Relaxed surfaces of Pb2Te7O16 (C2)

Miller indices refer to the conventional cell with roughly a = 13.4 Å, b = 4.6 Å, c = 15.8 Å, beta = 115.5°. A slab's termination, or an adsorbate's site, needn't be the most stable one. Unless it was free, the lattice is the bulk crystal's, which may come from another functional.

A (001) slab (16 O, 2 Pb and 7 Te atoms), relaxed in r2SCAN with the first 8 atoms held:
25
Lattice="4.5415 0 0 2.2707 6.7025 0 0 0 27.0723" pbc="T T F"
O 2.164 4.191 11.805
Pb 4.596 6.496 12.214
O 3.057 2.053 13.432
O 2.249 6.564 13.469
Te 2.528 3.91 13.619
O 4.279 4.524 13.657
Te 4.247 1.042 14.885
O 2.503 0.514 15.457
O 3.781 5.105 7.357
Te 3.158 3.22 7.589
O 2.675 1.074 7.819
O 4.821 2.75 8.322
Te 3.731 6.607 8.66
O 2.493 3.756 9.312
O 4.912 5.783 9.853
Te 5.427 3.281 10.297
O 1.396 1.533 10.612
O 2.5 6.215 16.217
Te 4.236 5.775 16.86
O 4.394 2.281 18.021
Te 2.634 2.946 18.024
O 2.178 0.362 18.191
O 3.141 4.769 18.359
Pb 0.522 0.918 19.667
O 2.157 2.532 19.774

A (100) slab (32 O, 4 Pb and 14 Te atoms), relaxed in r2SCAN with the first 18 atoms held:
50
Lattice="4.5415 0 0 0 15.6329 0 0 0 27.0482" pbc="T T F"
O 3.057 12.282 11.172
O 3.777 3.608 11.343
O 2.249 7.173 11.508
Pb 0.055 6.067 12.104
O 2.164 14.666 12.413
Te 2.528 12.905 12.932
O 0.277 1.473 13.003
O 4.279 8.213 13.274
Te 3.62 2.856 13.388
O 4.279 13.131 13.503
O 0.277 4.239 13.774
Te 2.528 8.439 13.845
O 2.164 6.678 14.364
Pb 0.055 15.277 14.673
O 2.249 14.171 15.269
O 3.777 2.103 15.434
O 3.057 9.062 15.605
O 2.41 4.431 15.713
Te 0.813 5.248 7.951
O 2.649 5.21 8.019
O 0.488 3.717 8.966
Pb 2.287 12.665 8.985
O 0.63 6.459 9.432
O 0.282 11.495 9.378
O 0.077 1.29 9.5
O 1.614 14.668 9.506
Te 3.351 2.678 9.735
Te 2.051 7.951 9.82
O 0.36 8.802 10.077
O 2.651 9.843 10.553
Te 0.937 0.114 10.889
Te 4.398 10.542 10.919
O 2.369 1.351 11.006
Te 0.861 5.472 15.703
Te 4.332 10.796 15.924
O 2.58 11.52 16.225
O 0.298 12.582 16.715
Te 2.002 13.409 16.958
Te 3.269 2.975 17.088
O 0.139 4.273 17.092
O 1.43 6.563 17.324
O 0.606 14.955 17.313
O 0.119 9.921 17.533
O 0.333 2.02 18.002
Pb 2.295 8.853 18.031
Te 0.704 0.416 18.895
O 2.533 0.523 18.866
O 2.74 4.485 18.952
Te 1.404 5.712 19.154
O 2.36 7.204 19.712

A (111) slab (48 O, 6 Pb and 21 Te atoms), relaxed in r2SCAN with the first 30 atoms held:
75
Lattice="7.0767 0 0 2.2259 15.5397 0 0 0 26.6295" pbc="T T F"
Te 5.093 0.624 11.311
O 7.284 7.521 11.308
O 2.393 10.314 11.333
O 6.096 14.26 11.481
O 5.861 2.492 11.59
Pb 1.973 5.821 11.56
O 7.835 12.145 12.201
O 8.827 15.522 12.308
O 5.102 11.789 12.439
O 6.19 4.927 12.535
Pb 3.132 13.24 12.734
O 4.04 0.963 12.85
Te 8.41 10.221 12.919
Te 1.024 1.253 13.263
O 2.598 8.608 13.267
O 3.878 6.342 13.355
Te 5.807 6.473 13.519
O 1.333 6.093 13.991
O 2.364 11.246 14.086
O 3.754 15.208 14.12
Te 4.334 2.25 14.403
O 6.828 1.896 14.472
O 2.423 2.4 14.488
Te 2.539 7.332 14.687
Te 4.788 10.647 15.04
O 5.826 5.739 15.223
O 8.013 8.532 15.248
Te 5.862 14.382 15.226
O 4.638 12.478 15.395
Pb 7.593 4.039 15.475
O 5.614 1.03 6.692
Te 7.869 14.617 7.191
Te 6.537 2.587 7.291
O 6.1 14.406 7.567
O 3.303 12.664 7.666
O 1.005 1.846 7.948
Pb 4.118 14.852 8.81
O 5.541 2.835 8.859
O 8.587 14.748 8.875
O 7.39 6.048 8.969
O 3.904 10.292 9.177
Te 2.686 11.82 9.176
Te 2.598 3.069 9.414
O 5.297 8.002 9.389
Te 7.24 7.803 9.46
O 2.955 1.4 10.106
O 2.754 7.692 10.126
O 3.681 12.96 10.307
O 1.155 3.551 10.494
O 3.876 4.093 10.63
Te 5.855 4.079 10.582
Te 4.016 8.934 10.602
Te 6.255 12.427 11.154
O 4.389 0.752 15.511
O 7.424 13.713 16.009
O 6.409 10.386 16.141
O 3.688 9.968 16.346
O 5.244 3.224 16.472
Pb 1.827 11.478 16.763
Te 7.004 8.619 16.867
O 4.929 14.719 16.893
Te 8.964 15.003 17.038
O 1.191 6.584 17.192
O 2.902 4.411 17.573
Te 2.752 0.849 17.938
Te 4.975 4.302 17.943
O 5.321 0.193 18.049
O 8.14 9.459 18.006
O 2.244 13.498 18.016
O 7.295 4.16 18.178
O 0.888 0.67 18.252
Te 1.579 5.387 18.536
O 4.746 3.07 19.293
O 3.225 0.422 19.674
Pb 5.391 0.998 20.058

A (110) slab (48 O, 6 Pb and 21 Te atoms), relaxed in r2SCAN with the first 27 atoms held:
75
Lattice="7.0767 0 0 0.7686 14.3037 0 0 0 27.184" pbc="T T F"
O 4.404 0.543 11.463
O 0.906 9.646 11.468
O 4.732 3.144 11.706
Te 4.405 12.974 11.706
O 2.42 4.729 12.107
Te 4.35 4.9 12.229
O 3.181 11.19 12.39
Te 3.33 9.331 12.549
O 6.953 4.664 12.787
O 5.913 12.629 12.841
Te 1.082 6.046 13.117
O 3.352 13.721 13.094
O 6.555 7.354 13.328
Te 7.412 14.113 13.412
O 4.92 9.352 13.662
Pb 7.294 10.551 13.875
O 2.188 9.075 13.988
O 4.369 4.661 14.068
Te 2.877 1.081 14.235
O 0.966 1.248 14.276
O 5.371 0.759 14.398
O 0.84 12.824 14.669
Pb 6.135 3.094 14.776
Te 5.495 7.699 14.879
O 6.76 6.241 15.655
O 6.526 9.003 15.721
O 3.716 14.204 15.716
O 6.291 0.962 7.519
Te 5.971 13.757 7.587
O 3.335 6.655 7.677
Te 5.171 5.966 7.787
Te 4.973 9.988 8.194
O 4.745 11.833 8.231
O 5.824 7.535 8.505
O 3.934 0.164 8.804
O 7.303 13.053 8.822
O 1.359 5.226 8.973
Te 0.835 0.267 9.168
O 1.306 8.074 9.168
O 4.937 4.922 9.275
O 6.568 10.002 9.298
Te 2.496 6.564 9.473
O 3.814 9.574 9.571
Pb 1.849 11.122 9.738
Te 4.296 1.803 10.031
O 2.431 2.031 10.129
O 6.852 1.258 10.313
Te 6.953 8.399 10.47
O 2.25 13.331 10.487
Pb 0.645 3.558 10.553
O 1.096 6.852 11.393
O 3.43 2.538 15.87
Te 2.741 12.299 15.917
O 1.107 4.139 16.329
Te 2.997 4.226 16.552
O 1.717 10.703 16.678
Te 2.11 8.811 16.913
O 5.708 3.98 17.241
O 4.207 12.069 17.223
O 1.698 13.274 17.215
Te 6.804 5.515 17.411
O 5.134 6.647 17.583
Te 1.366 0.811 17.762
O 3.668 8.912 17.943
Te 5.233 13.48 18.102
O 0.891 8.464 18.25
O 2.972 3.724 18.358
Pb 5.96 9.763 18.405
O 2.905 0.179 18.819
O 7.112 0.959 18.969
Pb 4.934 3.165 19.343
Te 4.362 6.852 19.36
O 5.654 12.428 19.485
O 5.314 5.299 19.902
O 5.529 8.122 19.967
